Relaxed surfaces of LaZrSbO6 (Pna21)

Miller indices refer to the conventional cell with roughly a = 11.2 Å, b = 5.5 Å, c = 7.8 Å. A slab's termination, or an adsorbate's site, needn't be the most stable one. Unless it was free, the lattice is the bulk crystal's, which may come from another functional.

A (210) slab (12 La, 72 O, 12 Sb and 12 Zr atoms), relaxed in r2SCAN:
108
Lattice="7.7288 0 0 0 15.8737 0 0 0 27.3029" pbc="T T F"
O 5.858 7.633 7.794
O 2 3.409 7.968
O 4.172 5.11 8.02
O 7.392 5.268 7.976
Zr 3.939 7.037 8.426
La 5.822 10.42 8.36
O 1.869 6.837 8.515
Sb 7.625 7.071 8.522
Zr 0.107 3.363 8.665
Sb 3.776 3.355 8.718
O 5.706 2.927 8.766
O 4.355 12.093 8.815
O 0.156 1.325 8.884
O 0.136 8.988 8.895
O 3.592 1.424 9.015
O 3.753 9.116 8.96
O 7.292 11.997 9.005
La 1.851 15.749 9.711
La 5.799 0.702 9.917
O 1.845 13.259 10.244
O 4.177 6.934 10.402
O 0.486 3.854 10.542
O 3.404 3.994 10.51
O 7.446 6.869 10.454
Zr 3.875 12.686 10.547
O 7.406 14.791 10.53
O 5.772 9.448 10.638
O 4.113 14.842 10.624
Sb 7.696 12.776 10.692
Sb 3.845 9.066 10.92
Zr 0.083 9.145 11.018
La 1.942 5.94 11.207
O 2.018 8.388 11.169
O 5.836 12.529 11.342
O 3.427 10.862 11.531
O 0.521 11.008 11.492
O 7.292 1.378 11.83
O 4.369 1.254 11.98
O 5.856 3.794 12.007
O 1.972 15.723 12.088
La 5.804 6.332 12.197
Zr 3.912 3.151 12.331
Sb 7.701 3.212 12.352
Sb 3.836 15.316 12.615
O 1.876 2.809 12.736
O 4.318 8.325 12.69
O 0.281 13.345 12.693
Zr 7.719 15.391 12.716
O 7.331 8.257 12.848
O 0.287 5.175 12.871
O 3.543 13.386 12.851
O 3.56 5.308 12.972
O 5.733 14.987 13.086
La 1.924 11.676 13.532
La 5.788 12.527 13.771
O 1.868 9.216 14.217
O 7.424 3.021 14.331
O 4.151 3.154 14.432
O 3.467 0.072 14.454
O 7.407 10.817 14.452
O 0.454 0.004 14.613
O 5.741 5.52 14.567
Zr 3.854 8.812 14.587
O 4.145 10.858 14.61
Sb 7.7 8.887 14.688
Sb 3.837 5.117 14.951
Zr 0.048 5.178 14.972
La 1.94 1.997 15.106
O 5.837 8.48 15.215
O 1.991 4.535 15.296
O 0.505 7.076 15.323
O 3.428 6.951 15.472
O 4.386 13.195 15.811
O 7.292 13.341 15.772
O 1.972 11.674 15.961
La 5.806 2.39 16.096
O 5.883 15.815 16.134
Zr 3.947 15.058 16.285
Sb 7.709 15.137 16.382
Sb 3.832 11.427 16.611
O 0.248 9.361 16.679
O 1.908 14.755 16.665
O 3.582 1.461 16.849
O 7.269 4.336 16.793
O 4.351 4.475 16.761
O 3.542 9.412 16.773
Zr 0.01 11.517 16.755
O 0.313 1.396 16.901
O 5.709 10.944 17.059
La 1.935 7.627 17.386
La 5.715 8.454 17.592
O 7.457 6.906 18.288
O 3.428 12.206 18.298
O 7.618 15.087 18.343
O 4.021 7.004 18.419
O 4 15.215 18.407
O 1.842 5.402 18.537
O 0.491 12.11 18.488
Zr 3.971 4.967 18.638
Sb 7.64 4.975 18.585
Sb 3.76 1.258 18.781
O 5.734 1.493 18.787
Zr 0.074 1.293 18.877
La 1.958 13.783 18.943
O 3.527 3.061 19.327
O 0.308 3.219 19.282
O 5.865 4.921 19.335
O 1.994 0.697 19.509

A (310) slab (16 La, 96 O, 16 Sb and 16 Zr atoms), relaxed in r2SCAN:
144
Lattice="7.7288 0 0 0 20.1708 0 0 0 28.2581" pbc="T T F"
O 4.424 11.136 7.761
O 3.008 2.193 7.945
O 1.952 17.578 8.424
O 4.165 5.232 8.463
O 7.617 5.115 8.555
O 4.112 19.271 8.619
O 7.279 19.406 8.733
La 2.068 4.053 8.812
O 5.813 7.433 8.897
O 0.118 15.381 8.918
O 5.865 1.637 9.123
O 2.06 6.636 9.119
O 3.571 15.495 9.059
O 5.677 16.99 9.122
Zr 0.073 17.439 9.083
Sb 3.753 17.462 9.112
Zr 3.763 0.983 9.232
O 1.756 11.282 9.244
Zr 7.718 6.93 9.388
Sb 3.989 6.96 9.355
Zr 3.979 10.761 9.443
La 1.852 13.878 9.359
Sb 7.579 0.85 9.664
O 1.769 0.428 9.834
La 5.849 4.051 9.762
La 5.755 14.603 9.779
Sb 0.069 10.779 10.039
O 3.574 8.712 10.072
O 0.534 8.887 10.071
O 7.425 12.741 10.094
O 4.08 12.783 10.181
O 0.283 2.728 10.263
O 5.936 10.375 10.261
O 3.563 2.991 10.456
O 4.387 6.026 11.001
O 0.447 17.592 11.021
O 3.412 17.74 11.004
O 7.34 5.986 11.106
O 4.124 0.572 11.436
O 7.364 0.434 11.547
O 1.948 13.319 11.712
O 7.255 14.921 11.84
O 4.345 14.735 11.946
O 5.757 2.912 12.045
O 0.349 10.89 11.981
La 1.947 19.535 12.037
O 3.569 10.882 12.067
La 2.059 8.992 12.2
Sb 3.81 12.835 12.19
Sb 3.841 2.383 12.309
Zr 7.726 12.997 12.367
O 1.968 1.782 12.546
Zr 0.027 2.48 12.494
O 5.818 17.235 12.454
O 1.938 6.549 12.605
O 5.739 12.421 12.566
Zr 3.869 16.536 12.635
Sb 7.674 16.639 12.685
La 5.789 9.964 12.806
Zr 3.973 5.971 12.942
Sb 0.03 6.154 13.009
O 1.839 16.124 12.965
O 7.498 8.14 13.135
La 5.736 19.668 13.054
O 0.527 4.256 13.248
O 4.212 8.12 13.238
O 3.452 4.032 13.337
O 5.921 5.713 13.542
O 0.244 18.459 13.558
O 3.541 18.535 13.669
O 4.329 1.382 13.969
O 7.28 1.362 14.148
O 3.416 13.078 14.11
O 0.464 13.058 14.289
O 7.405 16.076 14.589
O 2.056 8.726 14.716
O 4.109 16.151 14.7
O 7.317 10.408 14.921
O 0.347 6.32 15.021
O 4.391 10.184 15.01
O 3.634 6.299 15.123
Sb 3.895 8.286 15.249
La 1.871 14.943 15.204
Zr 0.109 8.469 15.316
O 5.704 18.487 15.293
La 1.925 4.476 15.452
Sb 3.81 17.971 15.573
Zr 0.005 18.074 15.623
O 1.874 2.019 15.692
O 5.803 7.89 15.653
O 5.833 12.657 15.712
Zr 3.891 11.959 15.764
O 1.954 17.375 15.804
Zr 3.862 1.442 15.891
Sb 7.706 12.056 15.949
Sb 7.674 1.604 16.068
La 5.923 5.448 16.059
O 7.433 3.558 16.191
O 1.893 11.528 16.213
La 5.812 15.075 16.221
O 4.214 3.55 16.277
O 0.481 19.875 16.312
O 3.391 19.69 16.418
O 5.812 1.12 16.546
O 3.499 14.006 16.711
O 0.26 13.868 16.822
O 3.475 8.453 17.152
O 4.311 17.018 17.237
O 0.522 8.414 17.257
O 7.276 16.87 17.254
O 7.427 11.449 17.802
O 2.071 4.065 17.997
O 4.148 11.711 17.995
O 0.215 1.657 18.077
O 3.561 1.699 18.165
Sb 3.933 3.661 18.219
O 4.398 5.552 18.187
O 7.438 5.728 18.186
O 5.633 14.012 18.424
La 1.984 10.389 18.496
La 1.891 20.007 18.479
Sb 3.715 13.589 18.594
Zr 0.114 3.679 18.815
La 5.717 0.562 18.899
Sb 0.125 7.48 18.903
Zr 3.853 7.509 18.87
O 5.62 3.158 19.014
Zr 7.627 13.456 19.026
O 5.924 7.804 19.139
O 2.001 12.802 19.135
Sb 7.617 17.149 19.146
O 1.812 17.62 19.136
Zr 3.938 17.172 19.175
O 7.435 19.115 19.199
O 3.982 19.23 19.34
O 1.948 7.007 19.361
La 5.932 10.387 19.446
O 3.415 15.204 19.525
O 0.248 15.339 19.639
O 3.753 9.325 19.703
O 0.301 9.207 19.795
O 5.817 17.033 19.834
O 6.873 12.247 20.313
O 0.56 3.304 20.497

A (001) slab (8 La, 48 O, 8 Sb and 8 Zr atoms), relaxed in r2SCAN with the first 30 atoms held:
72
Lattice="5.5657 0 0 0 11.3165 0 0 0 31.2106" pbc="T T F"
O 3.399 2.375 13.246
O 4.95 8.033 13.246
O 4.087 5.339 13.383
O 4.262 10.997 13.383
Sb 2.535 4.095 13.65
Sb 0.248 9.753 13.65
Zr 5.305 1.684 13.707
Zr 3.044 7.343 13.707
O 1.252 0.207 13.95
O 1.531 5.865 13.95
O 0.792 3.313 14.161
O 1.991 8.971 14.161
O 3.104 4.036 15.549
O 5.245 9.694 15.549
La 5.337 5.201 15.611
La 3.011 10.859 15.611
O 4.694 1.376 15.662
O 3.655 7.035 15.662
O 0.616 3.284 17.11
O 2.167 8.942 17.11
O 1.304 0.319 17.248
O 1.479 5.977 17.248
Sb 5.317 1.563 17.514
Sb 3.031 7.222 17.514
Zr 2.522 3.974 17.571
Zr 0.261 9.632 17.571
O 4.034 5.451 17.814
O 4.314 11.109 17.814
O 3.574 2.345 18.026
O 4.774 8.004 18.026
La 3.249 10.921 7.926
O 4.616 1.34 7.96
O 5.014 9.618 7.96
O 2.202 8.825 9.164
O 0.895 3.103 9.268
O 1.331 0.231 9.487
O 1.561 5.994 9.506
Sb 5.361 1.576 9.724
Zr 0.267 9.645 9.73
Zr 2.488 4.044 9.942
Sb 2.998 7.238 9.931
O 4.03 5.549 9.981
O 4.311 11.127 10.133
O 3.697 2.51 10.278
O 4.718 8.032 10.345
La 2.538 0.45 11.726
O 0.343 1.626 11.667
La 0.181 6.136 11.679
O 2.366 7.336 11.742
O 1.879 4.3 11.798
O 0.887 9.924 11.794
O 0.349 1.64 19.421
O 2.422 7.282 19.41
La 2.613 0.432 19.539
La 0.231 6.161 19.491
O 0.981 9.954 19.481
O 1.881 4.228 19.555
O 3.413 2.318 20.926
O 4.778 8.206 20.885
O 4.067 5.382 21.047
Sb 0.253 9.792 21.243
O 4.285 11.009 21.178
Zr 5.329 1.685 21.306
Sb 2.542 4.064 21.405
Zr 2.986 7.371 21.587
O 1.136 0.2 21.706
O 1.498 5.802 21.737
O 0.801 3.228 22.022
O 1.626 8.782 22.104
O 3.364 3.918 23.147
La 5.165 5.261 23.251
O 3.853 7.007 23.291

A (110) slab (12 La, 72 O, 12 Sb and 12 Zr atoms), relaxed in r2SCAN:
108
Lattice="7.7288 0 0 0 12.6112 0 0 0 30.6169" pbc="T T F"
O 4.356 1.138 8.229
La 1.893 4.549 8.187
La 5.821 12.015 8.345
O 7.298 1.098 8.486
O 5.873 9.25 8.561
O 7.537 4.154 9.015
O 3.969 4.239 9.107
O 1.872 8.688 9.18
O 1.867 2.552 9.309
O 0.146 10.878 9.259
O 3.758 11.006 9.312
O 7.396 7.05 9.41
Zr 3.939 8.883 9.371
Sb 7.658 8.943 9.417
Zr 3.928 2.186 9.745
O 4.194 6.969 9.699
Sb 7.68 2.328 9.876
O 1.925 5.549 10.196
O 5.83 2.298 10.551
Sb 3.822 5.395 10.785
Zr 7.596 5.52 10.751
O 5.781 11.771 10.813
O 3.431 0.775 11.241
O 0.519 0.906 11.176
Sb 3.851 11.485 11.218
O 7.492 9.248 11.337
O 4.16 9.35 11.316
Zr 0.095 11.593 11.267
O 5.687 5.216 11.375
O 0.247 3.525 11.528
O 2.018 10.899 11.622
O 3.546 3.638 11.682
O 3.391 6.529 12.363
O 0.444 6.463 12.463
La 1.947 8.553 12.469
La 1.938 2.209 12.817
La 5.782 3.143 12.817
O 4.327 11.331 13.125
La 5.811 9.255 13.237
O 7.332 11.317 13.268
O 5.845 6.862 13.927
O 7.432 1.707 14.013
O 4.138 1.777 14.111
O 1.874 0.094 14.253
Zr 3.906 6.292 14.34
O 0.283 8.431 14.26
O 3.56 8.566 14.292
O 7.298 4.47 14.433
Sb 7.697 6.387 14.376
O 4.358 4.382 14.613
Zr 3.882 12.394 14.776
Sb 7.71 12.501 14.802
O 1.87 6.115 14.881
O 1.988 3.03 15.192
O 5.852 12.367 15.425
O 5.734 9.282 15.736
Sb 3.846 2.896 15.814
Zr 0.018 3.003 15.841
O 0.493 11.015 16.004
Sb 3.833 9.01 16.241
O 3.433 10.927 16.184
O 7.425 6.831 16.325
Zr 0.042 9.105 16.277
O 5.738 2.692 16.364
O 4.147 6.966 16.357
O 0.274 1.008 16.506
O 3.567 1.079 16.604
O 1.981 8.535 16.69
O 3.468 4.08 17.349
La 1.947 6.142 17.38
O 0.463 4.066 17.492
La 5.802 0.577 17.8
La 1.917 12.254 17.8
La 5.811 6.844 18.148
O 4.309 8.934 18.154
O 7.256 8.868 18.253
O 7.411 11.759 18.935
O 5.882 4.498 18.995
O 4.111 11.872 19.089
O 1.823 10.181 19.242
O 0.296 6.047 19.301
O 3.628 6.149 19.279
O 4.383 1.879 19.441
O 7.295 2.011 19.376
Zr 3.959 3.804 19.35
Sb 7.716 3.912 19.398
O 1.917 3.626 19.804
Sb 7.687 10.001 19.831
Zr 3.732 9.877 19.866
O 1.966 0.488 20.066
O 5.789 9.848 20.421
Sb 3.816 0.458 20.74
Zr 0.064 0.6 20.872
O 0.329 8.427 20.918
Zr 0.075 6.514 21.246
Sb 3.793 6.454 21.2
O 3.532 8.346 21.207
O 5.731 0.233 21.308
O 7.622 4.39 21.305
O 4.01 4.519 21.358
O 5.737 6.709 21.437
O 0.105 11.158 21.51
O 3.672 11.243 21.602
O 3.434 1.688 22.131
O 2.008 6.147 22.056
La 1.957 3.382 22.272
O 0.492 1.648 22.388
La 5.757 10.848 22.429
